Relaxed structures: P4/mmm Ba2Nb5O9(001) on P21/m MoTe2(001)

9 cells of Ba2Nb5O9(001) on 7 of MoTe2(001), with [100] along [130]; the film is strained by +2.3% and −3.1% in the plane and +0.5% along its normal. The learned potential PET-MAD placed the film on the substrate, for up to three pairs of terminations. DFT then relaxed up to 6 Å on each side of the interface, with the rest of the substrate held and the rest of the film rigid, and the same atoms of each slab alone.

The interface (18 Ba, 28 Mo, 45 Nb, 81 O and 56 Te atoms), relaxed in r2SCAN+rVV10:
228
Lattice="-10.4918 6.3308 0 -3.4973 -12.6615 0 0 0 38.4" pbc="T T F"
Te -9.613 -7.62 7.047
Te -6.115 -7.62 7.047
Te -2.618 -7.62 7.047
Te -9.613 -1.29 7.047
Te -6.115 -1.289 7.047
Te -2.618 -1.289 7.047
Te -9.613 5.041 7.047
Te -4.369 -10.764 7.617
Te -11.364 -4.433 7.617
Te -7.867 -4.433 7.617
Te -4.369 -4.433 7.617
Te -11.364 1.897 7.617
Te -7.867 1.897 7.617
Te -4.369 1.897 7.617
Mo -7.865 -8.285 8.997
Mo -4.368 -8.285 8.997
Mo -11.363 -1.955 8.997
Mo -7.865 -1.955 8.997
Mo -4.368 -1.955 8.997
Mo -0.871 -1.955 8.997
Mo -7.865 4.376 8.997
Mo -13.115 -5.998 9.197
Mo -9.618 -5.998 9.197
Mo -6.121 -5.998 9.197
Mo -2.623 -5.998 9.197
Mo -9.618 0.332 9.197
Mo -6.121 0.332 9.197
Mo -2.623 0.332 9.197
Te -6.119 -9.858 10.546
Te -13.114 -3.527 10.546
Te -9.616 -3.527 10.546
Te -6.119 -3.527 10.546
Te -2.622 -3.527 10.546
Te -9.616 2.803 10.546
Te -6.119 2.803 10.546
Te -11.366 -6.663 11.146
Te -7.869 -6.663 11.146
Te -4.372 -6.663 11.146
Te -11.366 -0.332 11.146
Te -7.869 -0.332 11.146
Te -4.372 -0.332 11.146
Te -0.874 -0.332 11.146
Te -4.42 -9.363 14.169
Te -7.854 -9.342 14.194
Te -11.293 -3.022 14.188
Te -7.85 -2.999 14.2
Te -4.375 -3.038 14.186
Te -0.884 -3.004 14.189
Te -7.824 3.34 14.199
Te -9.55 -6.211 14.713
Te -2.647 -6.244 14.676
Te -6.067 0.108 14.715
Te -2.67 0.107 14.698
Te -6.111 -6.208 14.776
Te -13.08 -6.122 14.836
Te -9.595 0.203 14.822
Mo -2.624 -8.736 16.069
Mo -6.108 -2.366 16.148
Mo -2.664 -2.358 16.141
Mo -9.605 3.98 16.123
Mo -9.554 -8.67 16.161
Mo -6.146 -8.668 16.164
Mo -9.551 -2.318 16.171
Mo -4.585 -11.018 16.274
Mo -11.106 -4.656 16.308
Mo -4.289 -4.671 16.32
Mo -7.857 -4.642 16.342
Mo -11.576 1.643 16.272
Mo -7.645 1.664 16.286
Mo -4.367 1.674 16.343
Te -11.417 -0.813 17.639
Te -4.352 -7.153 17.695
Te -11.302 -7.134 17.712
Te -7.786 -0.779 17.732
Te -4.348 -0.778 17.736
Te -0.895 -0.803 17.666
Te -7.856 -7.095 17.76
Te -13.1 -4.115 18.059
Te -9.624 2.203 18.085
Te -6.061 -4.031 18.242
Te -6.138 -10.303 18.299
Te -9.523 -3.93 18.33
Te -2.608 -3.944 18.302
Te -6.103 2.382 18.296
Ba -6.327 -8.152 21.167
Ba -9.859 -6.166 21.176
Ba -7.479 -2.544 21.224
Ba -1.675 -1.241 21.181
Ba -10.998 -0.474 21.211
Ba -4.086 -4.75 21.315
Ba -5.092 0.856 21.259
Ba -8.613 3.049 21.294
O -9.274 -8.865 21.429
O -3.459 -7.558 21.447
O -12.799 -6.849 21.439
O -6.953 -5.486 21.422
Ba -13.338 -4.005 21.426
O -10.575 -3.276 21.445
O -4.654 -1.932 21.431
O -8.152 0.196 21.427
O -11.571 2.283 21.439
O -5.78 -11.206 21.453
Nb -5.76 -11.039 23.332
O -7.515 -10.001 23.321
O -4.634 -9.31 23.332
Nb -9.248 -8.935 23.32
Nb -3.427 -7.511 23.341
Nb -12.761 -6.835 23.336
O -2.282 -5.787 23.341
Nb -6.952 -5.423 23.323
O -11.604 -5.089 23.35
O -8.698 -4.359 23.31
O -5.795 -3.679 23.327
Nb -10.422 -3.301 23.323
O -2.865 -2.971 23.338
Nb -4.593 -1.904 23.33
O -9.276 -1.563 23.33
O -6.356 -0.848 23.341
Nb -8.094 0.215 23.32
O -6.926 1.955 23.311
Nb -11.586 2.319 23.324
O -10.442 4.066 23.345
O -4.011 -12.099 23.396
O -11.02 -7.891 23.361
O -8.106 -7.184 23.358
O -5.196 -6.469 23.357
O -12.198 -2.249 23.409
O -3.464 -0.181 23.363
O -9.841 1.269 23.378
O -5.8 -11.067 25.339
O -9.27 -8.952 25.331
O -3.475 -7.538 25.345
O -12.77 -6.847 25.345
O -6.961 -5.423 25.331
O -1.125 -4.024 25.338
O -10.438 -3.323 25.336
O -4.633 -1.931 25.336
O -8.103 0.197 25.332
Ba -6.359 -8.236 25.424
Ba -9.86 -6.133 25.422
Ba -4.031 -4.721 25.437
Ba -13.347 -4.021 25.444
Ba -7.522 -2.612 25.426
Ba -1.694 -1.206 25.423
Ba -11.015 -0.501 25.426
Ba -5.192 0.902 25.43
Ba -8.687 3.012 25.434
O -4.035 -12.116 27.359
O -7.532 -10.005 27.359
O -4.615 -9.302 27.367
O -11.029 -7.895 27.359
O -8.113 -7.192 27.367
O -5.2 -6.488 27.359
O -2.284 -5.785 27.367
O -11.61 -5.081 27.367
O -8.697 -4.378 27.359
O -5.781 -3.675 27.367
O -2.869 -2.971 27.359
O -12.195 -2.268 27.359
O -9.278 -1.564 27.367
O -6.366 -0.861 27.359
O -3.45 -0.157 27.367
O -9.863 1.249 27.359
O -6.947 1.953 27.367
O -10.444 4.063 27.367
Nb -5.781 -11.059 27.465
Nb -9.278 -8.949 27.465
Nb -3.449 -7.542 27.465
Nb -12.775 -6.838 27.465
Nb -6.947 -5.432 27.465
Nb -1.118 -4.025 27.465
Nb -10.444 -3.321 27.465
Nb -4.615 -1.914 27.465
Nb -8.112 0.196 27.465
O -2.868 -10.357 29.423
O -6.365 -8.247 29.423
O -9.863 -6.136 29.423
O -4.034 -4.729 29.423
O -7.531 -2.619 29.423
O -1.702 -1.212 29.423
O -11.028 -0.509 29.423
O -5.199 0.898 29.423
O -8.697 3.008 29.423
Nb -4.026 -12.118 29.526
Nb -7.523 -10.008 29.526
Nb -4.621 -9.307 29.541
Nb -11.021 -7.898 29.526
Nb -8.118 -7.197 29.541
Nb -5.192 -6.491 29.526
Nb -2.289 -5.79 29.541
Nb -11.615 -5.086 29.541
Nb -8.689 -4.381 29.526
Nb -5.786 -3.679 29.541
Nb -2.86 -2.974 29.526
Nb -12.186 -2.27 29.526
Nb -9.284 -1.569 29.541
Nb -6.358 -0.864 29.526
Nb -3.455 -0.162 29.541
Nb -9.855 1.247 29.526
Nb -6.952 1.948 29.541
Nb -10.449 4.058 29.541
Nb -5.777 -11.052 31.48
Nb -9.274 -8.941 31.48
Nb -3.446 -7.535 31.48
Nb -12.772 -6.831 31.48
Nb -6.943 -5.424 31.48
Nb -1.114 -4.018 31.48
Nb -10.44 -3.314 31.48
Nb -4.611 -1.907 31.48
Nb -8.109 0.203 31.48
O -4.032 -12.116 31.603
O -7.529 -10.006 31.603
O -4.617 -9.301 31.584
O -11.027 -7.896 31.603
O -8.114 -7.191 31.584
O -5.198 -6.489 31.603
O -2.285 -5.784 31.584
O -11.611 -5.081 31.584
O -8.695 -4.379 31.603
O -5.782 -3.674 31.584
O -2.866 -2.972 31.603
O -12.192 -2.268 31.603
O -9.28 -1.564 31.584
O -6.364 -0.861 31.603
O -3.451 -0.157 31.584
O -9.861 1.249 31.603
O -6.948 1.953 31.584
O -10.445 4.064 31.584

The strained slab of P4/mmm Ba2Nb5O9(001) alone (18 Ba, 45 Nb and 81 O atoms), relaxed in r2SCAN+rVV10:
144
Lattice="-10.4918 6.3308 0 -3.4973 -12.6615 0 0 0 24" pbc="T T F"
O -5.755 -11.027 6.911
O -9.252 -8.917 6.911
O -3.423 -7.51 6.911
O -12.749 -6.807 6.911
O -6.92 -5.4 6.911
O -10.418 -3.29 6.911
O -4.589 -1.883 6.911
O -8.086 0.227 6.911
O -11.583 2.338 6.911
Ba -6.334 -8.211 6.975
Ba -9.831 -6.1 6.975
Ba -4.002 -4.694 6.975
Ba -13.328 -3.99 6.975
Ba -7.499 -2.583 6.975
Ba -1.671 -1.176 6.975
Ba -10.997 -0.473 6.975
Ba -5.168 0.934 6.975
Ba -8.665 3.044 6.975
O -4.587 -9.268 8.842
O -8.084 -7.158 8.842
O -2.256 -5.751 8.842
O -11.582 -5.047 8.842
O -5.753 -3.64 8.842
O -9.25 -1.53 8.842
O -3.421 -0.123 8.842
O -6.919 1.987 8.842
O -10.416 4.097 8.842
O -4.004 -12.081 8.851
Nb -5.752 -11.025 8.862
O -7.501 -9.97 8.851
Nb -9.249 -8.915 8.862
O -10.998 -7.86 8.851
Nb -3.421 -7.508 8.862
Nb -12.747 -6.805 8.862
O -5.17 -6.453 8.851
Nb -6.918 -5.398 8.862
O -8.667 -4.343 8.851
Nb -10.415 -3.288 8.862
O -2.838 -2.936 8.851
O -12.164 -2.233 8.851
Nb -4.586 -1.881 8.862
O -6.336 -0.826 8.851
Nb -8.084 0.229 8.862
O -9.833 1.284 8.851
Nb -11.581 2.34 8.862
O -5.753 -11.026 10.843
O -9.251 -8.915 10.843
O -3.422 -7.508 10.843
O -12.748 -6.805 10.843
O -6.919 -5.398 10.843
O -10.416 -3.288 10.843
O -4.588 -1.881 10.843
O -8.085 0.229 10.843
O -11.582 2.339 10.843
Ba -6.335 -8.213 11
Ba -9.832 -6.103 11
Ba -4.004 -4.696 11
Ba -13.33 -3.993 11
Ba -7.501 -2.586 11
Ba -1.672 -1.179 11
Ba -10.998 -0.475 11
Ba -5.169 0.931 11
Ba -8.667 3.042 11
O -4.006 -12.084 12.881
O -7.503 -9.973 12.881
O -4.587 -9.27 12.89
O -11 -7.863 12.881
O -8.084 -7.16 12.89
O -5.171 -6.456 12.881
O -2.255 -5.753 12.89
O -11.581 -5.05 12.89
O -8.669 -4.346 12.881
O -5.753 -3.643 12.89
O -2.84 -2.939 12.881
O -12.166 -2.236 12.881
O -9.25 -1.532 12.89
O -6.337 -0.829 12.881
O -3.421 -0.126 12.89
O -9.834 1.281 12.881
O -6.918 1.985 12.89
O -10.415 4.095 12.89
Nb -5.752 -11.027 12.988
Nb -9.249 -8.917 12.988
Nb -3.421 -7.51 12.988
Nb -12.747 -6.806 12.988
Nb -6.918 -5.4 12.988
Nb -10.415 -3.289 12.988
Nb -4.586 -1.883 12.988
Nb -8.084 0.228 12.988
Nb -11.581 2.338 12.988
O -6.336 -8.215 14.946
O -9.834 -6.104 14.946
O -4.005 -4.698 14.946
O -13.331 -3.994 14.946
O -7.502 -2.587 14.946
O -1.673 -1.18 14.946
O -10.999 -0.477 14.946
O -5.171 0.93 14.946
O -8.668 3.04 14.946
Nb -3.997 -12.086 15.049
Nb -7.495 -9.976 15.049
Nb -10.992 -7.866 15.049
Nb -5.163 -6.459 15.049
Nb -8.66 -4.349 15.049
Nb -2.832 -2.942 15.049
Nb -12.158 -2.238 15.049
Nb -6.329 -0.832 15.049
Nb -9.826 1.279 15.049
Nb -4.592 -9.275 15.064
Nb -8.089 -7.165 15.064
Nb -2.26 -5.758 15.064
Nb -11.586 -5.054 15.064
Nb -5.758 -3.648 15.064
Nb -9.255 -1.537 15.064
Nb -3.426 -0.131 15.064
Nb -6.923 1.98 15.064
Nb -10.421 4.09 15.064
Nb -5.748 -11.02 17.002
Nb -9.245 -8.91 17.002
Nb -3.417 -7.503 17.002
Nb -12.743 -6.799 17.002
Nb -6.914 -5.393 17.002
Nb -10.411 -3.282 17.002
Nb -4.582 -1.875 17.002
Nb -8.08 0.235 17.002
Nb -11.577 2.345 17.002
O -4.003 -12.084 17.125
O -7.501 -9.974 17.125
O -4.588 -9.269 17.107
O -10.998 -7.864 17.125
O -8.085 -7.159 17.107
O -5.169 -6.457 17.125
O -2.256 -5.752 17.107
O -11.582 -5.049 17.107
O -8.666 -4.347 17.125
O -5.753 -3.642 17.107
O -2.838 -2.94 17.125
O -12.164 -2.236 17.125
O -9.251 -1.532 17.107
O -6.335 -0.83 17.125
O -3.422 -0.125 17.107
O -9.832 1.281 17.125
O -6.919 1.985 17.107
O -10.416 4.096 17.107

The interface (18 Ba, 28 Mo, 45 Nb, 81 O and 56 Te atoms), relaxed in r2SCAN+rVV10:
228
Lattice="-10.4918 6.3308 0 -3.4973 -12.6615 0 0 0 38.4" pbc="T T F"
Te -7.869 -9.033 7.049
Te -4.371 -9.033 7.049
Te -11.366 -2.703 7.049
Te -7.869 -2.703 7.049
Te -4.371 -2.703 7.049
Te -0.874 -2.703 7.049
Te -7.869 3.628 7.049
Te -13.115 -5.89 7.621
Te -9.618 -5.89 7.621
Te -6.12 -5.89 7.621
Te -2.623 -5.89 7.621
Te -9.618 0.441 7.621
Te -6.12 0.441 7.621
Te -2.623 0.441 7.621
Mo -9.616 -8.364 8.997
Mo -6.119 -8.364 8.997
Mo -2.622 -8.364 8.997
Mo -9.616 -2.034 8.997
Mo -6.119 -2.034 8.997
Mo -2.622 -2.034 8.997
Mo -9.616 4.297 8.997
Mo -4.374 -10.652 9.2
Mo -11.368 -4.321 9.2
Mo -7.871 -4.321 9.2
Mo -4.374 -4.321 9.2
Mo -11.368 2.01 9.2
Mo -7.871 2.01 9.2
Mo -4.374 2.01 9.2
Te -11.373 -6.798 10.548
Te -7.876 -6.798 10.548
Te -4.378 -6.798 10.548
Te -11.373 -0.468 10.548
Te -7.876 -0.468 10.548
Te -4.378 -0.468 10.548
Te -0.881 -0.468 10.548
Te -6.12 -9.989 11.15
Te -13.115 -3.659 11.15
Te -9.617 -3.659 11.15
Te -6.12 -3.659 11.15
Te -2.623 -3.659 11.15
Te -9.617 2.672 11.15
Te -6.12 2.672 11.15
Te -13.061 -6.295 14.171
Te -9.629 -6.312 14.188
Te -6.158 -6.331 14.193
Te -2.607 -6.324 14.192
Te -9.613 0.047 14.187
Te -6.127 0.008 14.197
Te -2.689 0.027 14.185
Te -7.926 -9.423 14.698
Te -11.315 -3.077 14.696
Te -7.916 -3.077 14.71
Te -0.847 -3.061 14.669
Te -4.399 -9.514 14.827
Te -4.385 -3.175 14.817
Te -7.872 3.228 14.776
Mo -4.385 -6.962 16.123
Mo -11.321 -0.619 16.149
Mo -7.874 -0.606 16.144
Mo -0.872 -0.577 16.07
Mo -11.332 -6.972 16.163
Mo -7.926 -6.967 16.154
Mo -4.425 -0.656 16.172
Mo -9.615 -4.65 16.333
Mo -12.898 -4.623 16.269
Mo -6.335 -4.641 16.276
Mo -2.409 -4.626 16.269
Mo -9.709 1.693 16.315
Mo -6.1 1.667 16.332
Mo -2.871 1.682 16.297
Te -2.568 -2.171 17.636
Te -6.178 -8.506 17.703
Te -2.597 -8.509 17.67
Te -9.631 -2.201 17.735
Te -6.194 -2.199 17.728
Te -9.63 4.172 17.691
Te -9.617 -8.545 17.753
Te -4.382 -11.526 18.057
Te -4.361 -5.18 18.077
Te -7.912 1.062 18.227
Te -7.882 -5.357 18.288
Te -11.339 -5.331 18.292
Te -11.374 0.974 18.311
Te -4.448 0.963 18.329
Ba -7.522 -9.425 21.178
Ba -11.046 -7.433 21.17
Ba -2.886 -2.45 21.215
Ba -12.201 -1.692 21.165
Ba -6.412 -0.381 21.219
Ba -5.273 -5.975 21.307
Ba -8.775 -3.782 21.272
Ba -9.805 1.822 21.301
Ba -4.058 -11.587 21.42
O -4.673 -8.786 21.439
O -8.193 -6.761 21.43
O -2.422 -5.269 21.439
O -11.686 -4.426 21.449
O -5.837 -3.165 21.428
O -9.305 -1.026 21.427
O -3.397 0.291 21.441
O -7.007 2.525 21.42
O -10.517 4.593 21.444
O -5.836 -10.535 23.344
Nb -4.641 -8.751 23.335
Nb -8.16 -6.656 23.321
O -12.798 -6.308 23.331
O -9.906 -5.594 23.321
Nb -2.321 -5.244 23.322
O -7.012 -4.912 23.316
Nb -11.647 -4.55 23.328
O -1.166 -3.501 23.331
Nb -5.813 -3.136 23.322
O -7.574 -2.084 23.346
O -4.667 -1.395 23.331
Nb -9.32 -1.026 23.327
O -11.064 0.039 23.331
Nb -3.485 0.378 23.322
O -8.141 0.727 23.325
O -5.229 1.424 23.308
Nb -6.962 2.491 23.321
Nb -10.481 4.587 23.337
O -2.923 -9.826 23.398
O -9.326 -8.431 23.36
O -6.406 -7.705 23.358
O -3.5 -7.025 23.352
O -4.087 -4.197 23.377
O -10.473 -2.772 23.356
O -1.727 -0.681 23.408
O -8.731 3.536 23.354
O -4.68 -8.77 25.344
O -8.173 -6.66 25.331
O -2.332 -5.259 25.335
O -11.643 -4.545 25.338
O -5.845 -3.147 25.334
O -9.317 -1.016 25.334
O -3.51 0.369 25.336
O -6.984 2.473 25.33
O -10.474 4.585 25.342
Ba -4.079 -11.583 25.442
Ba -7.566 -9.47 25.421
Ba -11.067 -7.367 25.423
Ba -5.243 -5.953 25.433
Ba -8.737 -3.844 25.428
Ba -2.913 -2.438 25.424
Ba -12.235 -1.736 25.421
Ba -6.407 -0.33 25.424
Ba -9.899 1.78 25.434
O -5.827 -10.532 27.366
O -2.914 -9.828 27.357
O -9.324 -8.421 27.366
O -6.412 -7.718 27.357
O -3.495 -7.014 27.366
O -12.821 -6.311 27.366
O -9.909 -5.608 27.357
O -6.993 -4.904 27.366
O -4.08 -4.201 27.357
O -1.164 -3.497 27.366
O -10.49 -2.794 27.366
O -7.577 -2.091 27.357
O -4.661 -1.387 27.366
O -1.749 -0.684 27.357
O -11.075 0.02 27.357
O -8.158 0.723 27.366
O -5.246 1.427 27.357
O -8.743 3.537 27.357
Nb -4.661 -8.771 27.464
Nb -8.158 -6.661 27.464
Nb -2.329 -5.254 27.464
Nb -11.655 -4.551 27.464
Nb -5.827 -3.144 27.464
Nb -9.324 -1.034 27.464
Nb -3.495 0.373 27.464
Nb -6.992 2.483 27.464
Nb -10.49 4.593 27.464
O -4.079 -11.586 29.422
O -7.577 -9.476 29.422
O -11.074 -7.366 29.422
O -5.245 -5.959 29.422
O -8.742 -3.849 29.422
O -2.913 -2.442 29.422
O -12.24 -1.739 29.422
O -6.411 -0.332 29.422
O -9.908 1.778 29.422
Nb -5.832 -10.536 29.54
Nb -2.906 -9.831 29.525
Nb -9.329 -8.426 29.54
Nb -6.403 -7.721 29.525
Nb -3.5 -7.019 29.54
Nb -12.827 -6.316 29.54
Nb -9.9 -5.61 29.525
Nb -6.998 -4.909 29.54
Nb -4.072 -4.203 29.525
Nb -1.169 -3.502 29.54
Nb -10.495 -2.799 29.54
Nb -7.569 -2.093 29.525
Nb -4.666 -1.392 29.54
Nb -1.74 -0.686 29.525
Nb -11.066 0.017 29.525
Nb -8.164 0.718 29.54
Nb -5.237 1.424 29.525
Nb -8.735 3.534 29.525
Nb -4.657 -8.764 31.479
Nb -8.154 -6.654 31.479
Nb -2.325 -5.247 31.479
Nb -11.651 -4.544 31.479
Nb -5.823 -3.137 31.479
Nb -9.32 -1.027 31.479
Nb -3.491 0.38 31.479
Nb -6.988 2.49 31.479
Nb -10.486 4.601 31.479
O -5.828 -10.531 31.583
O -2.912 -9.829 31.602
O -9.325 -8.421 31.583
O -6.409 -7.718 31.602
O -3.496 -7.014 31.583
O -12.822 -6.31 31.583
O -9.906 -5.608 31.602
O -6.994 -4.904 31.583
O -4.078 -4.201 31.602
O -1.165 -3.497 31.583
O -10.491 -2.793 31.583
O -7.575 -2.091 31.602
O -4.662 -1.386 31.583
O -1.746 -0.684 31.602
O -11.072 0.019 31.602
O -8.159 0.724 31.583
O -5.244 1.426 31.602
O -8.741 3.536 31.602

The interface (18 Ba, 28 Mo, 45 Nb, 81 O and 56 Te atoms), relaxed in r2SCAN+rVV10:
228
Lattice="-10.4918 6.3308 0 -3.4973 -12.6615 0 0 0 38.4" pbc="T T F"
Te -9.613 -7.62 7.201
Te -6.115 -7.62 7.201
Te -2.618 -7.62 7.201
Te -9.613 -1.29 7.201
Te -6.115 -1.289 7.201
Te -2.618 -1.289 7.201
Te -9.613 5.041 7.201
Te -4.369 -10.764 7.771
Te -11.364 -4.433 7.771
Te -7.867 -4.433 7.771
Te -4.369 -4.433 7.771
Te -11.364 1.897 7.771
Te -7.867 1.897 7.771
Te -4.369 1.897 7.771
Mo -7.865 -8.285 9.152
Mo -4.368 -8.285 9.152
Mo -11.363 -1.955 9.152
Mo -7.865 -1.955 9.152
Mo -4.368 -1.955 9.152
Mo -0.871 -1.955 9.152
Mo -7.865 4.376 9.152
Mo -13.115 -5.998 9.352
Mo -9.618 -5.998 9.352
Mo -6.121 -5.998 9.352
Mo -2.623 -5.998 9.352
Mo -9.618 0.332 9.352
Mo -6.121 0.332 9.352
Mo -2.623 0.332 9.352
Te -6.119 -9.858 10.701
Te -13.114 -3.527 10.701
Te -9.616 -3.527 10.701
Te -6.119 -3.527 10.701
Te -2.622 -3.527 10.701
Te -9.616 2.803 10.701
Te -6.119 2.803 10.701
Te -11.366 -6.663 11.301
Te -7.869 -6.663 11.301
Te -4.372 -6.663 11.301
Te -11.366 -0.332 11.301
Te -7.869 -0.332 11.301
Te -4.372 -0.332 11.301
Te -0.874 -0.332 11.301
Te -4.354 -9.302 14.241
Te -11.335 -2.96 14.222
Te -0.891 -2.988 14.197
Te -7.865 3.294 14.208
Te -7.825 -9.347 14.33
Te -7.84 -2.985 14.286
Te -4.396 -2.997 14.346
Te -13.107 -6.186 14.755
Te -9.625 -6.197 14.82
Te -2.626 -6.17 14.824
Te -9.579 0.149 14.807
Te -6.099 -6.194 14.89
Te -6.089 0.119 14.936
Te -2.614 0.124 14.865
Mo -9.629 3.999 16.13
Mo -9.672 -8.672 16.177
Mo -2.593 -8.663 16.173
Mo -9.606 -2.311 16.194
Mo -2.565 -2.345 16.221
Mo -6.021 -8.659 16.262
Mo -11.41 -4.622 16.342
Mo -6.158 -2.351 16.309
Mo -11.323 1.7 16.327
Mo -4.309 -10.977 16.351
Mo -7.921 -4.652 16.39
Mo -4.347 -4.657 16.446
Mo -7.872 1.714 16.401
Mo -4.315 1.684 16.456
Te -11.438 -7.078 17.741
Te -7.885 -7.142 17.74
Te -0.819 -0.775 17.749
Te -11.347 -0.743 17.748
Te -4.255 -7.133 17.839
Te -7.899 -0.712 17.843
Te -4.345 -0.862 17.875
Te -6.012 -10.382 18.313
Te -6.175 -4.129 18.337
Te -13.097 -3.981 18.305
Te -9.697 -3.954 18.284
Te -2.534 -4.005 18.305
Te -9.635 2.416 18.28
Te -6.082 2.435 18.322
O -3.827 -11.964 21.086
Nb -5.579 -10.895 21.148
O -7.351 -9.865 21.125
O -4.428 -9.141 21.105
Nb -9.09 -8.823 21.131
O -10.828 -7.771 21.094
Nb -3.262 -7.408 21.091
O -7.906 -7.042 21.141
Nb -12.571 -6.711 21.093
O -4.988 -6.322 21.097
O -2.092 -5.646 21.108
Nb -6.709 -5.249 21.144
O -11.392 -4.966 21.099
O -8.464 -4.231 21.131
Nb -10.241 -3.212 21.134
O -2.658 -2.788 21.126
O -11.995 -2.139 21.083
Nb -4.383 -1.692 21.109
O -9.088 -1.461 21.111
O -6.161 -0.717 21.083
O -3.238 0.022 21.114
Nb -7.94 0.254 21.116
O -9.674 1.349 21.131
Nb -11.42 2.443 21.124
O -10.234 4.199 21.103
O -5.533 -3.49 21.164
O -6.79 2.062 21.167
Nb -3.816 -11.978 23.14
Nb -4.408 -9.147 23.14
Nb -10.829 -7.76 23.142
Nb -7.913 -7.053 23.145
Nb -4.988 -6.341 23.147
Nb -2.08 -5.639 23.133
Nb -11.409 -4.948 23.134
Nb -11.999 -2.124 23.136
Nb -6.165 -0.716 23.144
Nb -10.242 4.201 23.13
Nb -7.338 -9.852 23.162
O -6.159 -8.099 23.228
O -9.661 -5.999 23.229
O -3.823 -4.582 23.23
Nb -8.49 -4.241 23.166
O -13.155 -3.885 23.209
Nb -5.577 -3.535 23.17
Nb -2.649 -2.827 23.16
O -7.326 -2.477 23.237
Nb -9.072 -1.42 23.153
O -1.495 -1.065 23.223
O -10.829 -0.374 23.223
Nb -3.252 -0.016 23.157
O -4.998 1.041 23.234
Nb -9.669 1.388 23.16
Nb -6.746 2.099 23.163
O -8.5 3.144 23.23
Nb -5.575 -10.916 25.177
Nb -9.078 -8.807 25.186
Nb -3.245 -7.402 25.179
Nb -12.575 -6.699 25.178
Nb -6.744 -5.293 25.186
Nb -10.247 -3.185 25.178
Nb -4.411 -1.77 25.185
Nb -7.912 0.333 25.185
Nb -11.408 2.446 25.183
O -3.828 -11.971 25.293
O -7.326 -9.864 25.308
O -4.41 -9.16 25.297
O -10.827 -7.75 25.297
O -7.911 -7.05 25.314
O -4.993 -6.347 25.298
O -2.08 -5.644 25.299
O -11.41 -4.941 25.295
O -8.495 -4.234 25.311
O -5.576 -3.532 25.323
O -2.661 -2.825 25.31
O -11.992 -2.128 25.292
O -9.08 -1.425 25.304
O -6.161 -0.717 25.295
O -3.243 -0.013 25.305
O -9.66 1.389 25.312
O -6.748 2.095 25.323
O -10.242 4.205 25.297
Ba -6.157 -8.103 27.192
Ba -9.654 -5.992 27.192
Ba -3.825 -4.585 27.192
Ba -13.152 -3.882 27.192
Ba -7.323 -2.475 27.192
Ba -1.494 -1.068 27.192
Ba -10.82 -0.365 27.192
Ba -4.991 1.042 27.192
Ba -8.489 3.152 27.192
O -5.584 -10.92 27.336
O -9.081 -8.81 27.336
O -3.252 -7.403 27.336
O -12.578 -6.7 27.336
O -6.749 -5.293 27.336
O -10.247 -3.183 27.336
O -4.418 -1.776 27.336
O -7.915 0.334 27.336
O -11.412 2.444 27.336
O -3.83 -11.973 29.326
Nb -5.578 -10.916 29.316
O -7.327 -9.863 29.326
O -4.413 -9.16 29.335
Nb -9.075 -8.806 29.316
O -10.825 -7.752 29.326
Nb -3.246 -7.399 29.316
O -7.911 -7.05 29.335
Nb -12.572 -6.696 29.316
O -4.996 -6.346 29.326
O -2.082 -5.643 29.335
Nb -6.743 -5.289 29.316
O -11.408 -4.94 29.335
O -8.493 -4.235 29.326
O -5.579 -3.533 29.335
Nb -10.241 -3.179 29.316
O -2.664 -2.829 29.326
O -11.99 -2.125 29.326
Nb -4.412 -1.772 29.316
O -9.076 -1.423 29.335
O -6.162 -0.718 29.326
O -3.248 -0.016 29.335
Nb -7.909 0.338 29.316
O -9.659 1.392 29.326
O -6.745 2.094 29.335
Nb -11.406 2.449 29.316
O -10.242 4.204 29.335
Ba -6.154 -8.099 31.181
Ba -9.652 -5.989 31.181
Ba -3.823 -4.582 31.181
Ba -13.149 -3.879 31.181
Ba -7.32 -2.472 31.181
Ba -1.492 -1.065 31.181
Ba -10.818 -0.362 31.181
Ba -4.989 1.045 31.181
Ba -8.486 3.155 31.181
O -5.587 -10.925 31.299
O -9.084 -8.815 31.299
O -3.255 -7.408 31.299
O -12.581 -6.705 31.299
O -6.753 -5.298 31.299
O -10.25 -3.188 31.299
O -4.421 -1.781 31.299
O -7.918 0.329 31.299
O -11.416 2.44 31.299
